Relaxed crystal structures

CH5PO3N2 (P-1), relaxed in HSE06+D3:
{"group": "P-1", "cell": {"a": 4.817, "b": 5.856, "c": 8.017, "alpha": 99.14, "beta": 89.74, "gamma": 100.31}, "sites": [["C", "2i", 0.0965, 0.2799, 0.2079], ["H", "2i", 0.1153, 1.0114, 0.7076], ["H", "2i", 0.2074, 0.7453, 0.6188], ["H", "2i", 0.2566, -0.0018, 0.0929], ["H", "2i", 0.4094, 0.2691, 0.0376], ["H", "2i", 0.4245, 0.3431, 0.635], ["P", "2i", 0.1553, 0.6038, 0.2447], ["O", "2i", 0.1106, 0.3217, 0.6904], ["O", "2i", 0.28, 0.6882, 0.0907], ["O", "2i", 0.3757, 0.6621, 0.3976], ["N", "2i", 0.0976, 0.8345, 0.7065], ["N", "2i", 0.2629, 0.176, 0.1052]]}

Ga(CH2N2)(CH4N2)(CH5PO3N2)2(PO3)(OH)2·H2O (P1), relaxed in HSE06+D3:
{"group": "P1", "cell": {"a": 8.593, "b": 6.698, "c": 9.401, "alpha": 69.62, "beta": 118.01, "gamma": 103.35}, "sites": [["C", "1a", 0.0123, 0.0843, 0.2079], ["C", "1a", 0.4371, 0.4035, 0.7901], ["C", "1a", 0.5328, 0.489, 0.2386], ["C", "1a", 0.937, 0.9225, 0.7782], ["H", "1a", 0.3473, 0.6973, 0.6991], ["H", "1a", 0.0323, 0.7744, 0.2272], ["H", "1a", -0.0014, 0.2026, 0.6265], ["H", "1a", 0.4441, 0.2578, 0.3825], ["H", "1a", 0.7473, 0.5533, 0.1193], ["H", "1a", 0.7762, 0.9131, 0.8851], ["H", "1a", 0.0614, 0.3358, 0.0306], ["H", "1a", 0.3774, 0.1709, 0.9686], ["H", "1a", 0.2988, 0.0665, 0.6163], ["H", "1a", 0.1527, 0.4219, 0.4637], ["H", "1a", 0.8673, 0.2178, 0.7191], ["H", "1a", 0.6447, 0.1298, 0.3289], ["H", "1a", 0.469, 0.6619, 0.607], ["H", "1a", 0.9844, 0.8051, 0.375], ["H", "1a", 0.1172, 0.0906, 0.0541], ["H", "1a", 0.2836, 0.412, 0.8977], ["H", "1a", 0.5305, 0.774, 0.0632], ["H", "1a", 0.8512, 0.6698, 0.9332], ["H", "1a", 0.7824, 0.5651, 0.6234], ["H", "1a", 0.7521, 0.9233, 0.4054], ["Ga", "1a", 0.921, 0.2642, 0.2766], ["P", "1a", 0.5484, 0.2254, 0.7587], ["P", "1a", 0.343, 0.7669, 0.2607], ["P", "1a", 0.035, 0.7522, 0.7269], ["O", "1a", 0.1482, 0.891, 0.6432], ["O", "1a", 0.23, 0.5645, 0.2674], ["O", "1a", 0.7946, 0.4643, 0.0905], ["O", "1a", 0.592, 0.031, 0.9043], ["O", "1a", 0.0371, 0.366, 0.4586], ["O", "1a", 0.3935, 0.1722, 0.5946], ["O", "1a", 0.6914, 0.358, 0.7119], ["O", "1a", 0.7391, 0.0674, 0.3294], ["O", "1a", 0.2978, 0.9351, 0.0993], ["O", "1a", 0.1104, 0.5687, 0.8753], ["O", "1a", 0.4843, 0.8091, 0.4173], ["O", "1a", 0.8596, 0.6832, 0.582], ["N", "1a", 0.9408, 0.1283, 0.7084], ["N", "1a", 0.5143, 0.3022, 0.3126], ["N", "1a", 0.0603, 0.1753, 0.086], ["N", "1a", 0.3642, 0.3241, 0.8946], ["N", "1a", 0.4216, 0.6018, 0.6965], ["N", "1a", 0.0126, 0.8753, 0.2751], ["N", "1a", 0.5795, 0.6714, 0.1811], ["N", "1a", 0.8516, 0.8293, 0.8718]]}

SbO2(CH4N2)(CH5PO3N2)3(OH) (P1), relaxed in HSE06+D3:
{"group": "P1", "cell": {"a": 8.556, "b": 6.92, "c": 9.017, "alpha": 69.51, "beta": 117.47, "gamma": 102.24}, "sites": [["C", "1a", 0.0123, 0.0843, 0.2079], ["C", "1a", 0.457, 0.4548, 0.7969], ["C", "1a", 0.4908, 0.6139, 0.2134], ["C", "1a", 0.9652, 0.9514, 0.7916], ["H", "1a", 0.3613, 0.7389, 0.699], ["H", "1a", 0.0937, 0.7926, 0.2931], ["H", "1a", 0.0294, 0.2088, 0.6275], ["H", "1a", 0.435, 0.3641, 0.3809], ["H", "1a", 0.6515, 0.6258, 0.0953], ["H", "1a", 0.809, 0.9658, 0.8989], ["H", "1a", 0.0883, 0.3313, 0.0444], ["H", "1a", 0.3857, 0.2179, 0.9695], ["H", "1a", 0.3512, 0.0813, 0.6744], ["H", "1a", 0.1328, 0.4487, 0.3932], ["H", "1a", 0.8981, 0.2442, 0.7149], ["H", "1a", 0.5706, 0.3169, 0.3014], ["H", "1a", 0.5018, 0.7063, 0.6186], ["H", "1a", 0.9573, 0.829, 0.3766], ["H", "1a", 0.1791, 0.0964, 0.1008], ["H", "1a", 0.2917, 0.4516, 0.9029], ["H", "1a", 0.5656, 0.8578, 0.0534], ["H", "1a", 0.8675, 0.7175, 0.9517], ["H", "1a", 0.8282, 0.605, 0.6311], ["H", "1a", 0.6123, 0.9618, 0.3784], ["Sb", "1a", 0.8568, 0.2719, 0.2259], ["P", "1a", 0.5888, 0.2864, 0.7842], ["P", "1a", 0.3772, 0.7783, 0.2493], ["P", "1a", 0.0726, 0.7731, 0.7587], ["O", "1a", 0.2069, 0.8979, 0.6956], ["O", "1a", 0.2399, 0.6447, 0.3036], ["O", "1a", 0.7854, 0.5182, 0.0588], ["O", "1a", 0.6618, 0.1318, 0.963], ["O", "1a", 0.0458, 0.348, 0.4259], ["O", "1a", 0.4433, 0.1802, 0.6452], ["O", "1a", 0.7143, 0.4095, 0.71], ["O", "1a", 0.7013, 0.1467, 0.3235], ["O", "1a", 0.3205, 0.9622, 0.0919], ["O", "1a", 0.1277, 0.5897, 0.9154], ["O", "1a", 0.529, 0.8386, 0.4121], ["O", "1a", 0.9138, 0.711, 0.5972], ["N", "1a", 0.9739, 0.1497, 0.7142], ["N", "1a", 0.4935, 0.417, 0.298], ["N", "1a", 0.0977, 0.1772, 0.1116], ["N", "1a", 0.373, 0.3691, 0.8963], ["N", "1a", 0.4432, 0.6476, 0.7022], ["N", "1a", 0.016, 0.8884, 0.2935], ["N", "1a", 0.573, 0.7033, 0.1132], ["N", "1a", 0.8753, 0.8729, 0.8851]]}

SiC3P4O12N8H20 (P1), relaxed in HSE06+D3:
{"group": "P1", "cell": {"a": 8.281, "b": 7.308, "c": 9.447, "alpha": 65.28, "beta": 117.88, "gamma": 103.52}, "sites": [["Si", "1a", -0.0775, 0.0804, 0.1325], ["C", "1a", 0.4839, 0.417, 0.8013], ["C", "1a", 0.5078, 0.5817, 0.2223], ["C", "1a", 0.9972, 0.9133, 0.7812], ["H", "1a", 0.3936, 0.7012, 0.6937], ["H", "1a", 0.0546, 0.7655, 0.2695], ["H", "1a", 0.0459, 0.1717, 0.6064], ["H", "1a", 0.4612, 0.3376, 0.4045], ["H", "1a", 0.6648, 0.5866, 0.1038], ["H", "1a", 0.8498, 0.9086, 0.901], ["H", "1a", 0.0913, 0.3193, -0.0145], ["H", "1a", 0.4053, 0.183, 0.9756], ["H", "1a", 0.3747, 0.0454, 0.6801], ["H", "1a", 0.1336, 0.4282, 0.3536], ["H", "1a", 0.9388, 0.1978, 0.717], ["H", "1a", 0.5921, 0.2963, 0.3194], ["H", "1a", 0.5339, 0.6625, 0.6188], ["H", "1a", 0.9327, 0.7792, 0.3648], ["H", "1a", 0.1745, 0.0868, 0.0788], ["H", "1a", 0.3228, 0.4191, 0.9084], ["H", "1a", 0.5687, 0.8109, 0.0455], ["H", "1a", 0.9165, 0.6747, 0.955], ["H", "1a", 0.8621, 0.5838, 0.6364], ["H", "1a", 0.6316, 0.9419, 0.3629], ["P", "1a", 0.8717, 0.2716, 0.2384], ["P", "1a", 0.6149, 0.2628, 0.7824], ["P", "1a", 0.3981, 0.7539, 0.245], ["P", "1a", 0.1089, 0.7515, 0.7496], ["O", "1a", 0.2461, 0.8784, 0.6829], ["O", "1a", 0.2573, 0.63, 0.3065], ["O", "1a", 0.8122, 0.4688, 0.0907], ["O", "1a", 0.703, 0.0975, 0.9617], ["O", "1a", 0.0556, 0.309, 0.3906], ["O", "1a", 0.4703, 0.1609, 0.6581], ["O", "1a", 0.743, 0.3958, 0.7108], ["O", "1a", 0.7377, 0.1586, 0.3167], ["O", "1a", 0.3488, 0.932, 0.0818], ["O", "1a", 0.1724, 0.5737, 0.9104], ["O", "1a", 0.5583, 0.8149, 0.3977], ["O", "1a", 0.9468, 0.6922, 0.5987], ["N", "1a", 0.9998, 0.1081, 0.7002], ["N", "1a", 0.5171, 0.3906, 0.3192], ["N", "1a", 0.0684, 0.1688, 0.0397], ["N", "1a", 0.3987, 0.3337, 0.9009], ["N", "1a", 0.475, 0.6076, 0.7027], ["N", "1a", -0.043, 0.8387, 0.2587], ["N", "1a", 0.5797, 0.6616, 0.1118], ["N", "1a", 0.9115, 0.8244, 0.8805]]}

TlO(CH4N2)(CH4PO3N2)(CH5PO3N2)2(OH)2 (P1), relaxed in r2SCAN+rVV10:
{"group": "P1", "cell": {"a": 8.708, "b": 6.595, "c": 9.563, "alpha": 69.48, "beta": 123.17, "gamma": 104.47}, "sites": [["C", "1a", 0.0123, 0.0843, 0.2079], ["C", "1a", 0.4335, 0.4585, 0.7997], ["C", "1a", 0.4758, 0.5927, 0.232], ["C", "1a", 0.9183, 0.9674, 0.766], ["H", "1a", 0.3227, 0.7492, 0.6998], ["H", "1a", 0.0365, 0.7738, 0.2241], ["H", "1a", -0.0157, 0.2668, 0.6345], ["H", "1a", 0.4255, 0.3225, 0.3859], ["H", "1a", 0.6424, 0.6201, 0.1329], ["H", "1a", 0.7656, 0.943, 0.8758], ["H", "1a", 0.0791, 0.3553, 0.0622], ["H", "1a", 0.404, 0.2202, 0.9889], ["H", "1a", 0.2831, 0.1156, 0.6216], ["H", "1a", 0.1449, 0.4887, 0.5084], ["H", "1a", 0.8643, 0.266, 0.7338], ["H", "1a", 0.5656, 0.2837, 0.3159], ["H", "1a", 0.4342, 0.7157, 0.6035], ["H", "1a", 0.9618, 0.794, 0.3517], ["H", "1a", 0.1347, 0.1108, 0.0716], ["H", "1a", 0.2896, 0.4565, 0.9099], ["H", "1a", 0.5389, 0.8529, 0.0756], ["H", "1a", 0.8223, 0.6988, 0.8953], ["H", "1a", 0.7516, 0.6104, 0.6065], ["H", "1a", 0.6755, 0.9879, 0.3713], ["Tl", "1a", 0.9228, 0.2639, 0.2976], ["P", "1a", 0.5473, 0.2839, 0.7717], ["P", "1a", 0.3277, 0.7447, 0.2354], ["P", "1a", 0.0117, 0.803, 0.7086], ["O", "1a", 0.1115, 0.958, 0.62], ["O", "1a", 0.1576, 0.5922, 0.2152], ["O", "1a", 0.756, 0.5262, 0.0694], ["O", "1a", 0.6049, 0.0908, 0.924], ["O", "1a", 0.0176, 0.4473, 0.4762], ["O", "1a", 0.3775, 0.2225, 0.6005], ["O", "1a", 0.6866, 0.4208, 0.7263], ["O", "1a", 0.6672, 0.1346, 0.2976], ["O", "1a", 0.2841, 0.9465, 0.0849], ["O", "1a", 0.11, 0.6215, 0.8615], ["O", "1a", 0.4355, 0.7976, 0.4086], ["O", "1a", 0.8255, 0.7227, 0.56], ["N", "1a", 0.93, 0.1797, 0.7139], ["N", "1a", 0.4902, 0.3865, 0.3168], ["N", "1a", 0.0724, 0.1903, 0.1009], ["N", "1a", 0.3742, 0.3728, 0.9094], ["N", "1a", 0.3984, 0.6567, 0.6973], ["N", "1a", -0.0016, 0.8724, 0.261], ["N", "1a", 0.5609, 0.6954, 0.1457], ["N", "1a", 0.8308, 0.8634, 0.8508]]}

GaO(CH4N2)(CH4PO3N2)(CH5PO3N2)2(OH)2 (P1), relaxed in r2SCAN+rVV10:
{"group": "P1", "cell": {"a": 8.719, "b": 6.503, "c": 9.221, "alpha": 71.75, "beta": 121.79, "gamma": 102.84}, "sites": [["C", "1a", 0.0123, 0.0843, 0.2079], ["C", "1a", 0.4354, 0.4579, 0.7695], ["C", "1a", 0.4928, 0.6052, 0.1937], ["C", "1a", 0.9386, 0.9625, 0.7626], ["H", "1a", 0.3349, 0.7548, 0.681], ["H", "1a", 0.0711, 0.7749, 0.246], ["H", "1a", -0.0013, 0.2427, 0.6149], ["H", "1a", 0.4311, 0.3401, 0.3416], ["H", "1a", 0.6515, 0.6143, 0.0882], ["H", "1a", 0.7853, 0.9586, 0.8719], ["H", "1a", 0.0774, 0.3457, 0.0541], ["H", "1a", 0.3776, 0.2075, 0.9359], ["H", "1a", 0.298, 0.1021, 0.6017], ["H", "1a", 0.1467, 0.4412, 0.4443], ["H", "1a", 0.8743, 0.2686, 0.7075], ["H", "1a", 0.5748, 0.2914, 0.2772], ["H", "1a", 0.4679, 0.7243, 0.5992], ["H", "1a", 0.9634, 0.7977, 0.3516], ["H", "1a", 0.15, 0.1033, 0.0783], ["H", "1a", 0.2773, 0.448, 0.8743], ["H", "1a", 0.5676, 0.8607, 0.0432], ["H", "1a", 0.8548, 0.7078, 0.9088], ["H", "1a", 0.7759, 0.6144, 0.5823], ["H", "1a", 0.7279, 0.987, 0.3741], ["Ga", "1a", 0.8917, 0.2589, 0.2561], ["P", "1a", 0.5541, 0.2869, 0.7376], ["P", "1a", 0.3582, 0.7692, 0.2098], ["P", "1a", 0.0383, 0.7846, 0.7155], ["O", "1a", 0.1617, 0.9227, 0.6504], ["O", "1a", 0.214, 0.6094, 0.238], ["O", "1a", 0.7958, 0.4916, 0.0618], ["O", "1a", 0.6276, 0.107, 0.899], ["O", "1a", 0.0296, 0.3988, 0.4362], ["O", "1a", 0.3885, 0.2032, 0.5736], ["O", "1a", 0.6796, 0.4291, 0.6777], ["O", "1a", 0.6985, 0.119, 0.282], ["O", "1a", 0.2969, 0.9569, 0.0539], ["O", "1a", 0.1066, 0.5909, 0.8651], ["O", "1a", 0.4742, 0.8328, 0.387], ["O", "1a", 0.8604, 0.7208, 0.5481], ["N", "1a", 0.9428, 0.1722, 0.6953], ["N", "1a", 0.4987, 0.3983, 0.2736], ["N", "1a", 0.0842, 0.1833, 0.107], ["N", "1a", 0.362, 0.3663, 0.8692], ["N", "1a", 0.4163, 0.662, 0.6818], ["N", "1a", 0.0125, 0.872, 0.2689], ["N", "1a", 0.5763, 0.6994, 0.1035], ["N", "1a", 0.8541, 0.8704, 0.8526]]}

Al(CH4ON2)(CH4PO3N2)(CH5PO3N2)2(OH)2 (P1), relaxed in HSE06+D3:
{"group": "P1", "cell": {"a": 8.856, "b": 7.218, "c": 9.069, "alpha": 66.84, "beta": 118.52, "gamma": 107.17}, "sites": [["C", "1a", 0.0123, 0.0843, 0.2079], ["C", "1a", 0.4159, 0.488, 0.7679], ["C", "1a", 0.4881, 0.6736, 0.1897], ["C", "1a", 0.9474, 0.9578, 0.7411], ["H", "1a", 0.3292, 0.7578, 0.6637], ["H", "1a", 0.057, 0.7979, 0.2627], ["H", "1a", 0.028, 0.1563, 0.5539], ["H", "1a", 0.4172, 0.4221, 0.3524], ["H", "1a", 0.6589, 0.6888, 0.0895], ["H", "1a", 0.791, 1.0172, 0.8008], ["H", "1a", 0.0686, 0.3257, 0.0228], ["H", "1a", 0.3484, 0.255, 0.9537], ["H", "1a", 0.3274, 0.061, 0.6994], ["H", "1a", 0.1384, 0.6336, 0.1189], ["H", "1a", 0.8847, 0.2385, 0.5793], ["H", "1a", 0.5559, 0.3862, 0.2798], ["H", "1a", 0.4574, 0.7334, 0.573], ["H", "1a", 0.9673, 0.8254, 0.386], ["H", "1a", 0.1279, 0.0961, 0.056], ["H", "1a", 0.2759, 0.4863, 0.8916], ["H", "1a", 0.5752, 0.9139, 0.031], ["H", "1a", 0.8192, 0.6747, 0.9798], ["H", "1a", 0.8083, 0.5953, 0.6221], ["H", "1a", 0.6171, 1.1029, 0.3305], ["Al", "1a", 0.7633, 0.3119, 0.1415], ["P", "1a", 0.542, 0.3311, 0.761], ["P", "1a", 0.37, 0.8273, 0.2107], ["P", "1a", 0.0528, 0.7639, 0.7561], ["O", "1a", 0.2031, 0.8677, 0.7061], ["O", "1a", 0.2087, 0.6678, 0.2316], ["O", "1a", 0.7882, 0.5706, 0.0744], ["O", "1a", 0.637, 0.214, 0.9553], ["O", "1a", -0.0477, 0.1901, 0.249], ["O", "1a", 0.4069, 0.1836, 0.6589], ["O", "1a", 0.6495, 0.4627, 0.6659], ["O", "1a", 0.6704, 0.2398, 0.2877], ["O", "1a", 0.3124, 0.9968, 0.044], ["O", "1a", 0.0887, 0.5992, 0.929], ["O", "1a", 0.4838, 0.8761, 0.3791], ["O", "1a", 0.9123, 0.6768, 0.6], ["N", "1a", 0.975, 0.1448, 0.6344], ["N", "1a", 0.4823, 0.4797, 0.2751], ["N", "1a", 0.0714, 0.1736, 0.0842], ["N", "1a", 0.3456, 0.4062, 0.8817], ["N", "1a", 0.403, 0.6727, 0.6628], ["N", "1a", 0.0146, 0.8884, 0.2927], ["N", "1a", 0.5792, 0.764, 0.0959], ["N", "1a", 0.8522, 0.902, 0.8256]]}

In(CH2N2)(CH3PO3N2)(CH5PO3N2)2(OH)·2H2O (P1), relaxed in HSE06+D3:
{"group": "P1", "cell": {"a": 8.459, "b": 6.491, "c": 9.723, "alpha": 70.92, "beta": 117.7, "gamma": 105.66}, "sites": [["C", "1a", 0.0123, 0.0843, 0.2079], ["C", "1a", 0.3889, 0.3759, 0.8152], ["C", "1a", 0.4875, 0.4822, 0.2794], ["C", "1a", 0.8701, 0.9156, 0.7461], ["H", "1a", 0.3088, 0.6707, 0.7409], ["H", "1a", -0.1618, 0.5918, 0.1039], ["H", "1a", -0.044, 0.2263, 0.6374], ["H", "1a", 0.4291, 0.2582, 0.4478], ["H", "1a", 0.6687, 0.5645, 0.14], ["H", "1a", 0.7032, 0.8652, 0.857], ["H", "1a", 0.0105, 0.3462, 0.0243], ["H", "1a", 0.3355, 0.1483, 0.9977], ["H", "1a", 0.2428, 0.0572, 0.6094], ["H", "1a", 0.126, 0.4611, 0.5154], ["H", "1a", 0.8329, 0.2072, 0.7464], ["H", "1a", 0.5792, 0.1102, 0.3292], ["H", "1a", 0.3911, 0.6254, 0.6195], ["H", "1a", 1.0498, 0.8252, 0.3895], ["H", "1a", 0.096, 0.1157, 0.0415], ["H", "1a", 0.2496, 0.3995, 0.9253], ["H", "1a", 0.4364, 0.7418, 0.1027], ["H", "1a", 0.7433, 0.6318, 0.8359], ["H", "1a", 0.7234, 0.5233, 0.6284], ["H", "1a", 0.6318, 0.9097, 0.307], ["In", "1a", 0.9216, 0.259, 0.3081], ["P", "1a", 0.5003, 0.198, 0.7825], ["P", "1a", 0.1983, 0.7549, 0.256], ["P", "1a", -0.0344, 0.7617, 0.6777], ["O", "1a", 0.0483, 0.9264, 0.5698], ["O", "1a", 0.0659, 0.5607, 0.1909], ["O", "1a", 0.7314, 0.4901, 0.1108], ["O", "1a", 0.5257, -0.0083, 0.9089], ["O", "1a", 0.0021, 0.3977, 0.4913], ["O", "1a", 0.3575, 0.1578, 0.6127], ["O", "1a", 0.6615, 0.3438, 0.7596], ["O", "1a", 0.6749, 0.0568, 0.3262], ["O", "1a", 0.2564, 0.919, 0.1326], ["O", "1a", 0.0833, 0.6155, 0.8221], ["O", "1a", 0.3402, 0.6845, 0.4205], ["O", "1a", 0.7882, 0.6381, 0.5685], ["N", "1a", 0.8963, 0.1293, 0.7148], ["N", "1a", 0.4662, 0.2962, 0.355], ["N", "1a", 0.0274, 0.1863, 0.0731], ["N", "1a", 0.326, 0.3028, 0.9245], ["N", "1a", 0.3736, 0.5763, 0.7246], ["N", "1a", 0.0666, 0.8903, 0.2863], ["N", "1a", 0.5321, 0.6578, 0.2004], ["N", "1a", 0.7727, 0.7965, 0.8257]]}

Ge(CH5PO3N2)3(HPO3)(NH2)2 (P1), relaxed in HSE06+D3:
{"group": "P1", "cell": {"a": 8.344, "b": 7.363, "c": 9.541, "alpha": 64.51, "beta": 117.75, "gamma": 104.06}, "sites": [["Ge", "1a", -0.0692, 0.0807, 0.1429], ["C", "1a", 0.4812, 0.419, 0.8012], ["C", "1a", 0.5088, 0.5845, 0.224], ["C", "1a", 1.0004, 0.913, 0.7814], ["H", "1a", 0.3942, 0.7032, 0.6952], ["H", "1a", 0.0601, 0.7596, 0.2761], ["H", "1a", 0.0552, 0.1711, 0.6093], ["H", "1a", 0.4707, 0.3405, 0.4127], ["H", "1a", 0.6603, 0.5922, 0.1027], ["H", "1a", 0.8579, 0.9146, 0.901], ["H", "1a", 0.0961, 0.3151, -0.0167], ["H", "1a", 0.4052, 0.1851, 0.9773], ["H", "1a", 0.3731, 0.0536, 0.6767], ["H", "1a", 0.1353, 0.4337, 0.3509], ["H", "1a", 0.9541, 0.1977, 0.723], ["H", "1a", 0.594, 0.3008, 0.3229], ["H", "1a", 0.5311, 0.6646, 0.6187], ["H", "1a", 0.9452, 0.7688, 0.3771], ["H", "1a", 0.17, 0.081, 0.0692], ["H", "1a", 0.3254, 0.4206, 0.9117], ["H", "1a", 0.5659, 0.815, 0.0433], ["H", "1a", 0.9147, 0.6775, 0.9533], ["H", "1a", 0.8618, 0.581, 0.6427], ["H", "1a", 0.6309, 0.9404, 0.3638], ["P", "1a", 0.8708, 0.2801, 0.24], ["P", "1a", 0.6088, 0.264, 0.7821], ["P", "1a", 0.3998, 0.7538, 0.247], ["P", "1a", 0.1092, 0.7495, 0.7519], ["O", "1a", 0.2447, 0.8767, 0.6828], ["O", "1a", 0.2604, 0.6279, 0.3096], ["O", "1a", 0.8105, 0.4724, 0.0899], ["O", "1a", 0.6876, 0.0937, 0.9561], ["O", "1a", 0.0552, 0.3145, 0.3873], ["O", "1a", 0.4615, 0.1734, 0.6513], ["O", "1a", 0.7369, 0.4001, 0.7115], ["O", "1a", 0.7403, 0.1609, 0.3193], ["O", "1a", 0.3501, 0.9323, 0.0847], ["O", "1a", 0.1726, 0.5737, 0.9142], ["O", "1a", 0.5579, 0.8139, 0.3982], ["O", "1a", 0.9479, 0.6884, 0.6047], ["N", "1a", 1.0079, 0.1079, 0.7016], ["N", "1a", 0.5205, 0.3938, 0.3232], ["N", "1a", 0.0629, 0.1645, 0.0213], ["N", "1a", 0.3989, 0.3359, 0.9031], ["N", "1a", 0.4731, 0.6098, 0.7027], ["N", "1a", -0.0456, 0.8185, 0.2643], ["N", "1a", 0.5762, 0.6655, 0.1106], ["N", "1a", 0.9137, 0.8271, 0.8798]]}

BiO(CH4N2)(CH4PO3N2)(CH5PO3N2)2(OH)2 (P1), relaxed in HSE06+D3:
{"group": "P1", "cell": {"a": 8.568, "b": 7.088, "c": 9.103, "alpha": 67.14, "beta": 116.57, "gamma": 103.28}, "sites": [["C", "1a", 0.0123, 0.0843, 0.2079], ["C", "1a", 0.4517, 0.4777, 0.7931], ["C", "1a", 0.4731, 0.6345, 0.2131], ["C", "1a", 0.9656, 0.9697, 0.7923], ["H", "1a", 0.3614, 0.7584, 0.6933], ["H", "1a", 0.094, 0.7977, 0.3012], ["H", "1a", 0.0351, 0.2269, 0.6232], ["H", "1a", 0.4178, 0.3844, 0.3883], ["H", "1a", 0.6321, 0.6433, 0.0942], ["H", "1a", 0.8059, 0.9879, 0.8929], ["H", "1a", 0.0849, 0.3346, 0.0375], ["H", "1a", 0.3778, 0.2409, 0.9716], ["H", "1a", 0.3515, 0.0976, 0.6863], ["H", "1a", 0.1327, 0.4645, 0.3901], ["H", "1a", 0.906, 0.2607, 0.7121], ["H", "1a", 0.5482, 0.3414, 0.3053], ["H", "1a", 0.4942, 0.7288, 0.6034], ["H", "1a", 0.9596, 0.8356, 0.3893], ["H", "1a", 0.1795, 0.1022, 0.0985], ["H", "1a", 0.2896, 0.4745, 0.9024], ["H", "1a", 0.5511, 0.8753, 0.0482], ["H", "1a", 0.8577, 0.7389, 0.9526], ["H", "1a", 0.8251, 0.6341, 0.632], ["H", "1a", 0.6369, 1.0314, 0.3668], ["Bi", "1a", 0.8539, 0.2843, 0.2186], ["P", "1a", 0.5831, 0.3094, 0.7866], ["P", "1a", 0.3749, 0.8013, 0.2559], ["P", "1a", 0.0694, 0.7897, 0.7644], ["O", "1a", 0.211, 0.9086, 0.7059], ["O", "1a", 0.2256, 0.6737, 0.3014], ["O", "1a", 0.7674, 0.5464, 0.059], ["O", "1a", 0.6523, 0.1567, 0.9691], ["O", "1a", 0.0551, 0.349, 0.4286], ["O", "1a", 0.4429, 0.2009, 0.6556], ["O", "1a", 0.7126, 0.4302, 0.7129], ["O", "1a", 0.6965, 0.1771, 0.3442], ["O", "1a", 0.3199, 0.987, 0.0944], ["O", "1a", 0.1112, 0.6017, 0.9203], ["O", "1a", 0.5269, 0.8469, 0.4108], ["O", "1a", 0.9142, 0.7399, 0.6009], ["N", "1a", 0.9808, 0.1672, 0.7136], ["N", "1a", 0.4713, 0.4378, 0.2998], ["N", "1a", 0.0938, 0.1804, 0.1061], ["N", "1a", 0.3681, 0.3923, 0.896], ["N", "1a", 0.4405, 0.6693, 0.6945], ["N", "1a", 0.0141, 0.8921, 0.3005], ["N", "1a", 0.5547, 0.7215, 0.1093], ["N", "1a", 0.8713, 0.8935, 0.8841]]}
